Relaxed crystal structures

CaTa3Ru4 (Im-3m), relaxed in r2SCAN:
{"group": "Im-3m", "cell": {"a": 6.362}, "sites": [["Ca", "2a", 0, 0, 0], ["Ta", "6b", 0, 0.5, 0.5], ["Ru", "8c", 0.25, 0.25, 0.25]]}

SrTa4Ru5 (P4/mmm), relaxed in r2SCAN:
{"group": "P4/mmm", "cell": {"a": 3.174, "c": 17.15}, "sites": [["Sr", "1a", 0, 0, 0], ["Ru", "2h", 0.5, 0.5, 0.1433], ["Ta", "2g", 0, 0, 0.2183], ["Ru", "2h", 0.5, 0.5, 0.3196], ["Ta", "2g", 0, 0, 0.4082], ["Ru", "1d", 0.5, 0.5, 0.5]]}

BaTa5Ru4 (P4/nmm), relaxed in r2SCAN:
{"group": "P4/nmm", "origin": 1, "cell": {"a": 4.47, "c": 21.577}, "sites": [["Ba", "2c", 0, 0.5, 0.0976], ["Ru", "4f", 0, 0, 0.2074], ["Ta", "2c", 0, 0.5, 0.2682], ["Ta", "2c", 0, 0.5, 0.733], ["Ru", "4f", 0, 0, 0.3461], ["Ta", "2c", 0, 0.5, 0.4191], ["Ta", "2c", 0, 0.5, 0.5811], ["Ta", "2b", 0, 0, 0.5]]}

BaTa7Ru4 (P4/nmm), relaxed in r2SCAN:
{"group": "P4/nmm", "origin": 1, "cell": {"a": 4.509, "c": 23.868}, "sites": [["Ba", "2c", 0, 0.5, 0.0737], ["Ru", "4f", 0, 0, 0.1661], ["Ta", "2c", 0, 0.5, 0.2234], ["Ta", "2c", 0, 0.5, 0.7776], ["Ta", "4f", 0, 0, 0.2968], ["Ta", "2c", 0, 0.5, 0.3669], ["Ta", "2c", 0, 0.5, 0.6332], ["Ru", "4f", 0, 0, 0.436], ["Ta", "2c", 0, 0.5, 0.4999]]}

BaTa10Ru8 (P4/mmm), relaxed in r2SCAN:
{"group": "P4/mmm", "cell": {"a": 4.468, "c": 17.764}, "sites": [["Ba", "1a", 0, 0, 0], ["Ru", "4i", 0, 0.5, 0.1455], ["Ta", "2g", 0, 0, 0.2175], ["Ta", "2h", 0.5, 0.5, 0.2171], ["Ru", "4i", 0, 0.5, 0.3133], ["Ta", "2g", 0, 0, 0.4015], ["Ta", "2h", 0.5, 0.5, 0.4014], ["Ta", "2e", 0, 0.5, 0.5]]}

BaTa16Ru9 (P4/nmm), relaxed in r2SCAN:
{"group": "P4/nmm", "origin": 1, "cell": {"a": 4.489, "c": 47.397}, "sites": [["Ba", "2c", 0, 0.5, 0.0422], ["Ru", "4f", 0, 0, 0.0907], ["Ta", "2c", 0, 0.5, 0.1192], ["Ta", "2c", 0, 0.5, 0.8813], ["Ta", "4f", 0, 0, 0.1566], ["Ru", "2c", 0, 0.5, 0.1901], ["Ru", "2c", 0, 0.5, 0.81], ["Ta", "4f", 0, 0, 0.2236], ["Ta", "2c", 0, 0.5, 0.2599], ["Ta", "2c", 0, 0.5, 0.7401], ["Ru", "4f", 0, 0, 0.2936], ["Ta", "2c", 0, 0.5, 0.3271], ["Ta", "2c", 0, 0.5, 0.6729], ["Ta", "4f", 0, 0, 0.3632], ["Ru", "2c", 0, 0.5, 0.3968], ["Ru", "2c", 0, 0.5, 0.6033], ["Ta", "4f", 0, 0, 0.4303], ["Ta", "2c", 0, 0.5, 0.4665], ["Ta", "2c", 0, 0.5, 0.5335], ["Ru", "2b", 0, 0, 0.5]]}

Ta2Ru (P4/mmm), relaxed in r2SCAN:
{"group": "P4/mmm", "cell": {"a": 3.194, "c": 9.678}, "sites": [["Ta", "1a", 0, 0, 0], ["Ru", "2h", 0.5, 0.5, 0.1578], ["Ta", "2g", 0, 0, 0.3295], ["Ta", "1d", 0.5, 0.5, 0.5]]}

SrTa2Ru3 (P4/mmm), relaxed in r2SCAN:
{"group": "P4/mmm", "cell": {"a": 3.187, "c": 10.708}, "sites": [["Sr", "1a", 0, 0, 0], ["Ru", "2h", 0.5, 0.5, 0.2226], ["Ta", "2g", 0, 0, 0.3454], ["Ru", "1d", 0.5, 0.5, 0.5]]}

SrTa19Ru10 (P4/mmm), relaxed in r2SCAN:
{"group": "P4/mmm", "cell": {"a": 3.193, "c": 49.783}, "sites": [["Sr", "1a", 0, 0, 0], ["Ru", "2h", 0.5, 0.5, 0.0473], ["Ta", "2g", 0, 0, 0.0744], ["Ta", "2h", 0.5, 0.5, 0.11], ["Ru", "2g", 0, 0, 0.1417], ["Ta", "2h", 0.5, 0.5, 0.1735], ["Ta", "2g", 0, 0, 0.2083], ["Ru", "2h", 0.5, 0.5, 0.2394], ["Ta", "2g", 0, 0, 0.2724], ["Ta", "2h", 0.5, 0.5, 0.3055], ["Ta", "2g", 0, 0, 0.339], ["Ru", "2h", 0.5, 0.5, 0.3722], ["Ta", "2g", 0, 0, 0.4029], ["Ru", "2h", 0.5, 0.5, 0.4335], ["Ta", "2g", 0, 0, 0.4669], ["Ta", "1d", 0.5, 0.5, 0.5]]}

CaTa2Ru3 (P4/mmm), relaxed in r2SCAN:
{"group": "P4/mmm", "cell": {"a": 3.18, "c": 10.177}, "sites": [["Ca", "1a", 0, 0, 0], ["Ru", "2h", 0.5, 0.5, 0.2066], ["Ta", "2g", 0, 0, 0.3382], ["Ru", "1d", 0.5, 0.5, 0.5]]}

LiTa2Ru3 (P4/mmm), relaxed in PBEsol:
{"group": "P4/mmm", "cell": {"a": 3.114, "c": 8.928}, "sites": [["Li", "1a", 0, 0, 0], ["Ru", "2h", 0.5, 0.5, 0.158], ["Ta", "2g", 0, 0, 0.3149], ["Ru", "1d", 0.5, 0.5, 0.5]]}

LaTa2Ru3 (P4/mmm), relaxed in PBEsol:
{"group": "P4/mmm", "cell": {"a": 3.134, "c": 10.676}, "sites": [["La", "1a", 0, 0, 0], ["Ru", "2h", 0.5, 0.5, 0.2166], ["Ta", "2g", 0, 0, 0.345], ["Ru", "1d", 0.5, 0.5, 0.5]]}

LaTa2Ru3 (P4/mmm), relaxed in r2SCAN:
{"group": "P4/mmm", "cell": {"a": 3.158, "c": 10.787}, "sites": [["La", "1a", 0, 0, 0], ["Ru", "2h", 0.5, 0.5, 0.2198], ["Ta", "2g", 0, 0, 0.3457], ["Ru", "1d", 0.5, 0.5, 0.5]]}

AcTa2Ru3 (P4/mmm), relaxed in r2SCAN:
{"group": "P4/mmm", "cell": {"a": 3.195, "c": 10.879}, "sites": [["Ac", "1a", 0, 0, 0], ["Ru", "2h", 0.5, 0.5, 0.225], ["Ta", "2g", 0, 0, 0.348], ["Ru", "1d", 0.5, 0.5, 0.5]]}

LaTa2Ru3 (I4/mmm), relaxed in r2SCAN:
{"group": "I4/mmm", "cell": {"a": 4.455, "c": 21.787}, "sites": [["La", "4e", 0, 0, 0.2394], ["Ru", "8g", 0, 0.5, 0.1392], ["Ta", "4e", 0, 0, 0.0758], ["Ta", "4e", 0, 0, 0.423], ["Ru", "4c", 0, 0.5, 0]]}

LaTa2Ru3 (P4/mmm), relaxed in r2SCAN:
{"group": "P4/mmm", "cell": {"a": 3.158, "c": 21.474}, "sites": [["Ta", "1a", 0, 0, 0], ["Ru", "2h", 0.5, 0.5, 0.0689], ["La", "2g", 0, 0, 0.1724], ["Ru", "2h", 0.5, 0.5, 0.2851], ["Ta", "2g", 0, 0, 0.3468], ["Ru", "2h", 0.5, 0.5, 0.4282], ["Ta", "1b", 0, 0, 0.5]]}

LaTa2Ru3 (P6/mmm), relaxed in r2SCAN:
{"group": "P6/mmm", "cell": {"a": 5.834, "c": 3.914}, "sites": [["La", "1a", 0, 0, 0], ["Ta", "2c", "1/3", "2/3", 0], ["Ru", "3g", 0.5, 0, 0.5]]}

LaTa2Ru3 (R3m), relaxed in r2SCAN:
{"group": "R3m", "cell": {"a": 5.753, "c": 11.811}, "sites": [["Ta", "3a", 0, 0, -0.0038], ["La", "3a", 0, 0, 0.3866], ["Ta", "3a", 0, 0, 0.6667], ["Ru", "9b", 0.5002, 0.4998, 0.4954]]}
